Relaxed structures: Pnma PtSi(100) on P63/mmc Ti3SiC2(0001)

3 cells of PtSi(100) on 8 of Ti3SiC2(0001), with [001] along [11-20]; the film is strained by +3.4% and −1.8% in the plane and −0.5% along its normal. The learned potential PET-MAD placed the film on the substrate, for up to three pairs of terminations. DFT then relaxed up to 6 Å on each side of the interface, with the rest of the substrate held and the rest of the film rigid, and the same atoms of each slab alone.

The interface (32 C, 30 Pt, 46 Si and 48 Ti atoms), relaxed in r2SCAN+rVV10:
156
Lattice="6.1323 0 0 0 10.6214 0 0 0 44.8" pbc="T T F"
Si 0.004 0.008 7.247
Si 3.071 0.008 7.247
Si 1.538 2.663 7.247
Si 4.604 2.663 7.247
Si 0.004 5.319 7.247
Si 3.071 5.319 7.247
Si 1.538 7.974 7.247
Si 4.604 7.974 7.247
Ti 0 1.771 9.388
Ti 3.066 1.771 9.388
Ti 1.533 4.427 9.388
Ti 4.6 4.427 9.388
Ti 0 7.082 9.388
Ti 3.066 7.082 9.388
Ti 1.533 9.737 9.388
Ti 4.6 9.737 9.388
C 1.533 0.885 10.506
C 4.599 0.885 10.506
C 0 3.54 10.506
C 3.066 3.54 10.506
C 1.533 6.195 10.506
C 4.599 6.195 10.506
C 0 8.851 10.506
C 3.066 8.851 10.506
Ti 0 0.001 11.781
Ti 3.066 0.001 11.781
Ti 1.533 2.656 11.781
Ti 4.599 2.656 11.781
Ti 0 5.311 11.781
Ti 3.066 5.311 11.781
Ti 1.533 7.967 11.781
Ti 4.599 7.967 11.781
C 0 1.77 13.068
C 3.066 1.77 13.068
C 1.533 4.426 13.068
C 4.599 4.426 13.068
C 0 7.081 13.068
C 3.066 7.081 13.068
C 1.533 9.736 13.068
C 4.599 9.736 13.068
Ti 1.533 0.885 14.177
Ti 4.599 0.885 14.177
Ti 0 3.541 14.177
Ti 3.066 3.541 14.177
Ti 1.533 6.196 14.177
Ti 4.599 6.196 14.177
Ti 0 8.851 14.177
Ti 3.066 8.851 14.177
Si 0 0 16.201
Si 3.066 0 16.201
Si 1.533 2.655 16.201
Si 4.599 2.655 16.201
Si 0 5.311 16.201
Si 3.066 5.311 16.201
Si 1.533 7.966 16.201
Si 4.599 7.966 16.201
Ti 1.533 0.885 18.225
Ti 4.599 0.885 18.225
Ti 0 3.541 18.225
Ti 3.066 3.541 18.225
Ti 1.533 6.196 18.225
Ti 4.599 6.196 18.225
Ti 0 8.851 18.225
Ti 3.066 8.851 18.225
C 0.006 1.771 19.333
C 3.069 1.772 19.33
C 1.531 4.421 19.326
C 4.598 4.42 19.318
C 3.062 7.084 19.318
C 6.131 7.083 19.321
C 1.534 9.741 19.333
C 4.601 9.742 19.325
Ti 0.013 0.01 20.623
Ti 3.067 0.005 20.602
Ti 4.617 2.65 20.594
Ti 1.531 2.653 20.622
Ti 0 5.298 20.588
Ti 3.055 5.304 20.581
Ti 1.527 7.978 20.593
Ti 4.595 7.975 20.57
C 4.576 6.226 21.82
C 4.631 0.877 21.869
C 0.013 3.529 21.914
C 3.073 3.562 21.89
C 1.502 6.16 21.895
C 0.035 8.846 21.926
C 3.053 8.868 21.878
C 1.522 0.891 21.959
Ti 3.12 1.78 22.931
Ti 4.614 4.479 22.902
Ti 3.024 7.082 22.878
Ti 6.099 7.074 22.916
Ti 4.606 9.698 22.936
Ti 1.537 4.419 23.034
Ti 6.115 1.778 23.073
Ti 1.562 9.754 23.064
Si 4.372 7.205 24.85
Si 4.022 0.35 24.914
Si 4.127 3.246 24.892
Pt 2.875 5.352 25.422
Pt 0.254 0.019 25.481
Pt 0.309 3.724 25.467
Pt 2.798 8.942 25.477
Pt 0.472 7.168 25.608
Pt 2.398 1.861 25.654
Si 5.172 5.424 26.517
Si 5.167 8.904 26.557
Si 5.285 1.868 26.676
Si 2.03 0.033 27.259
Si 2.037 3.681 27.269
Si 2.159 7.152 27.283
Pt 3.45 1.851 28.344
Pt 3.498 5.387 28.288
Pt 3.489 8.932 28.322
Pt 5.881 0.075 28.375
Pt 5.884 3.638 28.37
Pt 5.903 7.167 28.403
Si 1.126 1.861 29.348
Si 1.151 5.4 29.34
Si 1.144 8.935 29.343
Si 4.186 0.083 30.115
Si 4.186 3.623 30.115
Si 4.186 7.164 30.115
Pt 2.792 1.866 31.095
Pt 2.792 5.406 31.095
Pt 2.792 8.947 31.095
Pt 0.397 0.091 31.151
Pt 0.397 3.632 31.151
Pt 0.397 7.172 31.151
Si 5.136 1.87 32.127
Si 5.136 5.411 32.127
Si 5.136 8.951 32.127
Si 2.026 0.097 32.958
Si 2.026 3.637 32.958
Si 2.026 7.178 32.958
Pt 3.429 1.871 33.837
Pt 3.429 5.412 33.837
Pt 3.429 8.952 33.837
Pt 5.833 0.102 33.923
Pt 5.833 3.642 33.923
Pt 5.833 7.183 33.923
Si 1.097 1.87 35.03
Si 1.097 5.41 35.03
Si 1.097 8.951 35.03
Si 4.204 0.093 35.776
Si 4.204 3.633 35.776
Si 4.204 7.174 35.776
Pt 2.906 1.862 36.641
Pt 2.906 5.403 36.641
Pt 2.906 8.943 36.641
Pt 0.354 0.092 36.755
Pt 0.354 3.632 36.755
Pt 0.354 7.173 36.755
Si 5.133 1.862 37.595
Si 5.133 5.403 37.595
Si 5.133 8.943 37.595

The strained slab of Pnma PtSi(100) alone (30 Pt and 30 Si atoms), relaxed in r2SCAN+rVV10:
60
Lattice="6.1323 0 0 0 10.6214 0 0 0 26.88" pbc="T T F"
Si 4.252 0.104 6.929
Si 4.252 3.644 6.929
Si 4.252 7.185 6.929
Pt 2.89 1.874 7.782
Pt 2.89 5.415 7.782
Pt 2.89 8.955 7.782
Pt 0.31 0.104 7.957
Pt 0.31 3.644 7.957
Pt 0.31 7.185 7.957
Si 5.158 1.874 8.789
Si 5.158 5.414 8.789
Si 5.158 8.955 8.789
Si 2.175 0.103 9.514
Si 2.175 3.644 9.514
Si 2.175 7.184 9.514
Pt 3.586 1.873 10.645
Pt 3.586 5.413 10.645
Pt 3.586 8.954 10.645
Pt 5.969 0.105 10.751
Pt 5.969 3.645 10.751
Pt 5.969 7.186 10.751
Si 1.238 1.876 11.594
Si 1.238 5.416 11.594
Si 1.238 8.957 11.594
Si 4.242 0.1 12.428
Si 4.242 3.641 12.428
Si 4.242 7.181 12.428
Pt 2.848 1.883 13.408
Pt 2.848 5.424 13.408
Pt 2.848 8.964 13.408
Pt 0.453 0.109 13.464
Pt 0.453 3.649 13.464
Pt 0.453 7.19 13.464
Si 5.192 1.887 14.44
Si 5.192 5.428 14.44
Si 5.192 8.968 14.44
Si 2.082 0.114 15.271
Si 2.082 3.655 15.271
Si 2.082 7.195 15.271
Pt 5.889 0.119 16.236
Pt 3.486 1.888 16.151
Pt 5.889 3.659 16.236
Pt 3.486 5.429 16.151
Pt 5.889 7.2 16.236
Pt 3.486 8.969 16.151
Si 1.154 1.887 17.343
Si 1.154 5.427 17.343
Si 1.154 8.968 17.343
Si 4.26 0.11 18.089
Si 4.26 3.651 18.089
Si 4.26 7.191 18.089
Pt 2.962 1.879 18.954
Pt 2.962 5.42 18.954
Pt 2.962 8.96 18.954
Pt 0.411 0.109 19.068
Pt 0.411 3.65 19.068
Pt 0.411 7.19 19.068
Si 5.189 1.88 19.908
Si 5.189 5.42 19.908
Si 5.189 8.961 19.908

The interface (32 C, 30 Pt, 46 Si and 48 Ti atoms), relaxed in r2SCAN+rVV10:
156
Lattice="6.1323 0 0 0 10.6214 0 0 0 43.2" pbc="T T F"
Ti 1.531 0.885 6.561
Ti 4.597 0.885 6.561
Ti 3.064 3.54 6.561
Ti 6.13 3.54 6.561
Ti 1.531 6.196 6.561
Ti 4.597 6.196 6.561
Ti 3.064 8.851 6.561
Ti 6.13 8.851 6.561
C 3.065 1.769 7.607
C 6.131 1.769 7.607
C 1.532 4.424 7.607
C 4.598 4.424 7.607
C 3.065 7.08 7.607
C 6.131 7.08 7.607
C 1.532 9.735 7.607
C 4.598 9.735 7.607
Ti 3.064 0 8.92
Ti 6.13 0 8.92
Ti 1.531 2.656 8.92
Ti 4.597 2.656 8.92
Ti 3.064 5.311 8.92
Ti 6.13 5.311 8.92
Ti 1.531 7.966 8.92
Ti 4.597 7.966 8.92
C 1.533 0.884 10.196
C 4.599 0.884 10.196
C 0 3.539 10.196
C 3.066 3.539 10.196
C 1.533 6.194 10.196
C 4.599 6.194 10.196
C 0 8.85 10.196
C 3.066 8.85 10.196
Ti 0 1.77 11.295
Ti 3.066 1.77 11.295
Ti 1.533 4.426 11.295
Ti 4.599 4.426 11.295
Ti 0 7.081 11.295
Ti 3.066 7.081 11.295
Ti 1.533 9.736 11.295
Ti 4.599 9.736 11.295
Si 0 0 13.319
Si 3.066 0 13.319
Si 1.533 2.655 13.319
Si 4.599 2.655 13.319
Si 0 5.311 13.319
Si 3.066 5.311 13.319
Si 1.533 7.966 13.319
Si 4.599 7.966 13.319
Ti 0 1.77 15.343
Ti 3.066 1.77 15.343
Ti 1.533 4.426 15.343
Ti 4.599 4.426 15.343
Ti 0 7.081 15.343
Ti 3.066 7.081 15.343
Ti 1.533 9.736 15.343
Ti 4.599 9.736 15.343
C 1.533 0.885 16.452
C 4.599 0.885 16.452
C 0 3.541 16.452
C 3.066 3.541 16.452
C 1.533 6.196 16.452
C 4.599 6.196 16.452
C 0 8.851 16.452
C 3.066 8.851 16.452
Ti 3.057 0.003 17.735
Ti 1.527 2.64 17.74
Ti 4.595 2.651 17.736
Ti 3.077 5.298 17.701
Ti 6.128 5.303 17.706
Ti 1.531 7.985 17.71
Ti 4.607 7.978 17.723
Ti 6.128 10.62 17.744
C 3.035 1.772 19.035
C 1.531 4.406 18.973
C 4.607 4.409 19.008
C 3.09 7.092 18.961
C 6.122 7.103 18.978
C 1.519 9.726 19.036
C 4.611 9.744 19.037
C 6.121 1.757 19.069
Ti 1.555 6.194 19.982
Ti 4.548 0.887 20.115
Ti 0.014 3.556 20.131
Ti 3.05 3.577 20.133
Ti 4.593 6.186 20.08
Ti 3.074 8.844 20.108
Ti 1.519 0.848 20.17
Ti 0.011 8.826 20.164
Si 0.182 5.476 21.851
Si 1.709 7.75 21.966
Si 5.733 0.24 22.211
Si 2.284 2.228 22.236
Si 4.587 3.527 22.242
Si 2.872 5.468 22.196
Si 4.213 7.596 22.248
Si 3.09 10.463 22.294
Si 0.414 8.988 23.434
Si 0.187 2.206 23.612
Si 0.167 5.749 24.051
Pt 5.064 0.354 24.592
Pt 2.463 2.25 24.649
Pt 4.876 3.886 24.628
Pt 2.549 5.708 24.642
Pt 4.91 7.619 24.56
Pt 2.562 9.487 24.559
Si 1.159 0.456 25.601
Si 1.17 3.977 25.647
Si 1.276 7.597 25.596
Si 4.242 2.133 26.341
Si 4.24 5.734 26.369
Si 4.24 9.293 26.371
Pt 5.645 7.495 27.334
Pt 5.652 0.406 27.394
Pt 1.905 2.181 27.439
Pt 5.622 3.951 27.392
Pt 1.913 5.731 27.435
Pt 1.914 9.269 27.408
Si 3.301 0.418 28.402
Si 3.283 3.962 28.416
Si 3.298 7.511 28.407
Si 0.222 2.188 29.174
Si 0.222 5.728 29.174
Si 0.222 9.269 29.174
Pt 4.96 0.43 30.153
Pt 2.565 2.196 30.21
Pt 4.96 3.971 30.153
Pt 2.565 5.737 30.21
Pt 4.96 7.511 30.153
Pt 2.565 9.277 30.21
Si 1.172 0.435 31.186
Si 1.172 3.975 31.186
Si 1.172 7.516 31.186
Si 4.194 2.202 32.016
Si 4.194 5.742 32.016
Si 4.194 9.283 32.016
Pt 5.598 0.436 32.896
Pt 5.598 3.976 32.896
Pt 5.598 7.516 32.896
Pt 1.869 2.207 32.981
Pt 1.869 5.747 32.981
Pt 1.869 9.288 32.981
Si 3.266 0.434 34.089
Si 3.266 3.975 34.089
Si 3.266 7.515 34.089
Si 0.24 2.198 34.835
Si 0.24 5.738 34.835
Si 0.24 9.279 34.835
Pt 5.074 0.427 35.699
Pt 5.074 3.967 35.699
Pt 5.074 7.508 35.699
Pt 2.523 2.197 35.813
Pt 2.523 5.737 35.813
Pt 2.523 9.278 35.813
Si 1.169 0.427 36.654
Si 1.169 3.967 36.654
Si 1.169 7.508 36.654
